Relaxed point defects in Zr2Ta2C3N (R-3m)

Each is one defect in a periodic cell, named by the atoms that it adds and removes. Nearby atoms may have rearranged, and its site needn't be the most stable one. Unless it was free, the lattice is the bulk crystal's, which may come from another functional.

Cu in place of one Zr atom (C27CuN9Ta18Zr17), relaxed in r2SCAN:
72
Lattice="1.6089 0.9289 10.512 -11.2622 -0.9289 -10.512 -17.6978 -10.2178 -21.0241" pbc="T T T"
Ta -24.139 -10.207 -25.028
Zr -22.533 -9.282 -22.436
N -20.986 -10.179 -21.098
N -19.307 -7.438 -21.022
Zr -20.897 -8.403 -19.663
Zr -17.72 -8.405 -19.663
C -22.518 -9.292 -18.309
C -19.305 -9.262 -18.28
C -16.096 -9.293 -18.305
C -17.691 -6.506 -18.313
Ta -16.09 -7.432 -17.057
Ta -19.312 -7.407 -17.012
C -20.916 -8.365 -15.776
C -17.694 -8.365 -15.771
C -14.484 -8.362 -15.784
C -16.09 -5.573 -15.773
Ta -19.296 -9.301 -14.488
Ta -16.086 -9.287 -14.496
Ta -17.711 -6.495 -14.498
Ta -14.473 -6.512 -14.516
C -12.876 -7.434 -13.268
C -19.3 -7.434 -13.239
C -16.09 -7.435 -13.245
C -14.482 -4.638 -13.246
Zr -17.697 -8.386 -11.852
Zr -14.468 -8.353 -11.912
Zr -16.084 -5.577 -11.892
Zr -12.869 -5.585 -11.924
N -16.015 -9.246 -10.59
N -12.872 -3.796 -10.586
N -14.482 -6.5 -10.526
N -11.26 -6.501 -10.523
N -9.659 -3.713 -10.51
Zr -12.871 -7.431 -9.16
Zr -11.29 -4.606 -9.151
Zr -9.703 -1.855 -9.151
Zr -14.449 -4.607 -9.149
Zr -8.045 -4.645 -9.132
C -12.871 -5.566 -7.797
C -9.66 -5.577 -7.804
C -11.238 -2.799 -7.768
C -8.044 -2.779 -7.801
Ta -11.268 -6.505 -6.563
Ta -12.87 -3.711 -6.538
Ta -9.636 -3.732 -6.5
Ta -6.457 -3.728 -6.504
Ta -8.046 -0.929 -6.545
C -11.267 -4.642 -5.264
C -8.039 -4.641 -5.265
C -9.656 -1.852 -5.259
C -6.436 -1.859 -5.261
Ta -9.645 -5.568 -4.005
Ta -11.267 -2.771 -3.976
Ta -8.045 -2.802 -3.986
Ta -4.818 -2.782 -3.977
C -9.653 -3.708 -2.727
C -6.433 -3.714 -2.722
C -8.048 -0.928 -2.733
C -4.822 -0.934 -2.734
Zr -8.046 -4.645 -1.369
Zr -6.436 -1.852 -1.38
Zr -9.675 -1.844 -1.34
Zr -3.193 -1.843 -1.332
N -4.821 -2.783 -0.001
N -6.434 -0.003 -0.014
Zr -4.779 -0.921 1.363
Cu -1.614 -0.932 1.932
C -3.244 -1.873 2.747
Ta -3.213 -0.002 3.974
Ta -0.009 -0.005 3.968
C -1.608 -0.928 5.252
C 0 0 7.782

Cu in place of one Ta atom (C27CuN9Ta17Zr18), relaxed in r2SCAN:
72
Lattice="1.6089 0.9289 10.512 -11.2622 -0.9289 -10.512 -17.6978 -10.2178 -21.0241" pbc="T T T"
Ta -24.13 -10.213 -25.004
Zr -22.521 -9.289 -22.416
N -24.134 -10.214 -21.012
N -19.302 -7.439 -21.007
Zr -20.924 -8.357 -19.671
Zr -17.701 -8.366 -19.621
C -22.524 -9.282 -18.297
C -19.37 -9.254 -18.325
C -16.023 -9.251 -18.327
C -17.698 -6.503 -18.281
Ta -19.287 -7.463 -17.016
Ta -16.116 -7.456 -17.018
C -20.92 -8.358 -15.763
C -14.477 -8.359 -15.762
C -16.088 -5.576 -15.761
C -17.697 -8.329 -15.735
Ta -19.265 -9.308 -14.538
Ta -16.125 -9.31 -14.54
Ta -14.474 -6.502 -14.492
Ta -17.698 -6.456 -14.445
C -19.304 -7.433 -13.238
C -16.09 -7.431 -13.233
C -12.873 -7.432 -13.244
C -14.484 -4.644 -13.233
Zr -17.695 -8.365 -11.888
Zr -14.482 -8.361 -11.892
Zr -16.097 -5.568 -11.867
Zr -12.87 -5.57 -11.904
N -14.477 -6.505 -10.5
N -11.269 -6.506 -10.512
N -12.873 -3.711 -10.506
N -9.658 -3.707 -10.495
Zr -12.864 -7.427 -9.151
Zr -11.264 -4.653 -9.159
Zr -14.477 -4.646 -9.122
Zr -8.048 -4.646 -9.104
Zr -9.66 -1.858 -9.109
C -12.865 -5.577 -7.785
C -9.661 -5.578 -7.783
C -11.263 -2.859 -7.813
C -8.045 -2.787 -7.769
Ta -11.264 -6.503 -6.553
Ta -12.859 -3.685 -6.505
Ta -9.671 -3.683 -6.504
Ta -6.438 -3.717 -6.52
Ta -8.079 -0.94 -6.506
C -11.263 -4.649 -5.251
C -8.045 -4.645 -5.249
C -9.626 -1.872 -5.223
C -6.437 -1.856 -5.249
Ta -9.657 -5.575 -3.986
Ta -11.258 -2.741 -4.026
Ta -8.005 -2.81 -3.933
Ta -4.867 -2.81 -3.934
C -9.653 -3.712 -2.726
C -6.431 -3.713 -2.685
C -8.044 -0.93 -2.721
C -4.828 -0.932 -2.721
Zr -8.034 -4.638 -1.366
Zr -9.656 -1.853 -1.376
Zr -6.435 -1.868 -1.355
Zr -3.214 -1.855 -1.378
N -4.819 -2.782 0.016
N -3.215 -0.004 0.006
N -0.001 0 0.002
Zr -4.827 -0.925 1.39
Zr -1.604 -0.926 1.404
C -3.219 -1.859 2.74
Cu 0.008 0.005 3.486
Ta -3.186 -0.005 4.007
C -1.637 -0.945 5.292
C 0.001 0.001 7.785

Cu in place of one C atom (C26CuN9Ta18Zr18), relaxed in r2SCAN:
72
Lattice="1.6089 0.9289 10.512 -11.2622 -0.9289 -10.512 -17.6978 -10.2178 -21.0241" pbc="T T T"
Ta -24.118 -10.218 -25.005
Zr -22.531 -9.294 -22.387
N -24.135 -10.215 -21.028
N -17.691 -10.214 -21.017
Zr -20.901 -8.353 -19.659
Zr -17.705 -8.354 -19.665
C -22.545 -9.276 -18.32
C -19.302 -9.276 -18.3
C -16.065 -9.275 -18.32
C -17.696 -6.501 -18.3
Ta -19.307 -7.441 -17.041
Ta -16.107 -7.417 -17.026
C -20.914 -8.354 -15.767
C -17.691 -8.353 -15.767
C -14.478 -8.359 -15.764
C -16.089 -5.576 -15.767
Ta -16.098 -9.294 -14.487
Ta -17.673 -6.513 -14.507
Ta -14.473 -6.489 -14.493
Ta -19.297 -9.135 -14.414
C -19.301 -7.403 -13.214
C -16.084 -7.429 -13.233
C -12.87 -7.43 -13.235
C -14.478 -4.653 -13.234
Zr -17.684 -8.371 -11.864
Zr -14.473 -8.356 -11.906
Zr -16.075 -5.575 -11.868
Zr -12.879 -5.577 -11.875
N -17.692 -6.496 -10.506
N -14.478 -6.505 -10.516
N -11.259 -6.5 -10.511
N -12.869 -3.711 -10.511
Zr -14.487 -4.629 -9.157
Zr -9.652 -1.867 -9.153
Zr -12.868 -7.43 -9.139
Zr -11.249 -4.635 -9.147
Zr -8.045 -4.645 -9.116
C -12.87 -5.597 -7.808
C -9.648 -5.57 -7.787
C -11.248 -2.789 -7.788
C -8.042 -2.786 -7.788
Ta -12.874 -3.865 -6.608
Ta -11.234 -6.486 -6.522
Ta -9.662 -3.711 -6.529
Ta -6.42 -3.706 -6.535
Ta -8.041 -0.951 -6.514
C -11.257 -4.646 -5.255
C -8.039 -4.642 -5.257
C -9.644 -1.855 -5.255
C -6.438 -1.857 -5.255
Ta -9.674 -5.586 -3.988
Ta -8.041 -2.76 -3.995
Ta -11.124 -2.855 -3.902
Ta -4.952 -2.859 -3.901
C -9.626 -3.725 -2.702
C -6.453 -3.726 -2.701
C -8.04 -0.926 -2.721
C -4.834 -0.923 -2.722
Zr -8.04 -4.642 -1.371
Zr -3.208 -1.852 -1.419
Zr -9.656 -1.84 -1.352
Zr -6.43 -1.845 -1.356
N -8.036 -2.785 0.006
N -4.826 -2.786 -0.005
N -3.213 0 0.001
Zr -4.817 -0.943 1.355
Zr -1.612 -0.931 1.421
C -3.225 -1.862 2.727
Ta -3.348 0.072 3.904
Ta 0.132 0.076 3.904
Cu -1.606 -0.927 5.258
C 0.014 0.008 7.788

Cu in place of one N atom (C27CuN8Ta18Zr18), relaxed in r2SCAN:
72
Lattice="1.6089 0.9289 10.512 -11.2622 -0.9289 -10.512 -17.6978 -10.2178 -21.0241" pbc="T T T"
Ta -24.134 -10.233 -25.023
Zr -22.521 -9.305 -22.389
N -24.103 -10.215 -21.024
N -19.32 -7.407 -21.024
Zr -20.902 -8.365 -19.655
Zr -17.698 -8.254 -19.57
C -22.522 -9.287 -18.297
C -19.316 -9.286 -18.279
C -16.08 -9.284 -18.278
C -17.697 -6.476 -18.269
Ta -19.323 -7.441 -17.035
Ta -16.08 -7.448 -17.025
C -20.919 -8.36 -15.767
C -17.699 -8.358 -15.768
C -14.475 -8.357 -15.763
C -16.087 -5.57 -15.769
Ta -19.297 -9.305 -14.511
Ta -16.092 -9.291 -14.483
Ta -17.682 -6.493 -14.501
Ta -14.493 -6.495 -14.511
C -19.33 -7.418 -13.267
C -16.087 -7.421 -13.257
C -12.849 -7.418 -13.267
C -14.483 -4.645 -13.239
Zr -17.79 -8.307 -11.966
Zr -14.385 -8.305 -11.959
Zr -16.091 -5.588 -11.881
Zr -12.883 -5.562 -11.877
N -14.463 -6.477 -10.512
N -11.265 -6.504 -10.511
N -12.888 -3.741 -10.512
N -9.64 -3.739 -10.512
Zr -12.885 -7.439 -9.139
Zr -14.468 -4.656 -9.147
Zr -8.059 -4.653 -9.144
Zr -11.26 -4.63 -9.143
Zr -9.561 -1.911 -9.058
C -12.868 -5.572 -7.785
C -9.656 -5.575 -7.784
C -11.264 -2.796 -7.767
C -8.021 -2.799 -7.757
Ta -11.262 -6.502 -6.554
Ta -12.858 -3.722 -6.513
Ta -9.67 -3.725 -6.523
Ta -6.435 -3.715 -6.515
Ta -8.054 -0.912 -6.513
C -11.264 -4.648 -5.255
C -8.044 -4.644 -5.256
C -9.652 -1.86 -5.256
C -6.432 -1.858 -5.257
Ta -9.654 -5.574 -3.997
Ta -11.272 -2.77 -3.999
Ta -8.028 -2.777 -3.989
Ta -4.827 -2.787 -3.958
C -9.654 -3.742 -2.755
C -6.432 -3.714 -2.728
C -8.035 -0.932 -2.745
C -4.829 -0.931 -2.727
Zr -9.653 -1.964 -1.454
Zr -8.03 -4.636 -1.368
Zr -6.449 -1.853 -1.369
Zr -3.204 -1.85 -1.373
N -4.824 -2.785 -0.001
N -3.248 -0.002 0
Cu 0 0 0
Zr -1.704 -0.984 1.447
Zr -4.831 -0.912 1.365
C -3.24 -1.871 2.755
Ta -3.217 0.015 3.999
Ta 0.003 0.002 3.971
C -1.614 -0.932 5.251
C -0.009 -0.005 7.766
